Relaxed crystal structures

Na2Zn2O3 (P43212), relaxed in HSE06:
{"group": "P4_32_12", "cell": {"a": 6.188, "c": 9.374}, "sites": [["Na", "8b", 0.031, 0.2469, 0.3561], ["Zn", "8b", 0.0451, 0.2432, 0.8849], ["O", "4a", 0.6773, 0.6773, 0], ["O", "8b", 0.0135, 0.7421, 0.5929]]}

ZnMoO4 (C2/m), relaxed in HSE06:
{"group": "C2/m", "cell": {"a": 10.345, "b": 9.365, "c": 7.016, "beta": 106.53}, "sites": [["Zn", "4h", 0, 0.1821, 0.5], ["Zn", "4i", 0.7973, 0, 0.1415], ["Mo", "4g", 0, 0.2516, 0], ["Mo", "4i", 0.271, 0, 0.4054], ["O", "4i", 0.8575, 0, 0.4608], ["O", "4i", 0.2019, 0, 0.1479], ["O", "8j", 0.1393, 0.3557, 0.1064], ["O", "8j", 0.4589, 0.3464, 0.1947], ["O", "8j", 0.3656, 0.1532, 0.4708]]}
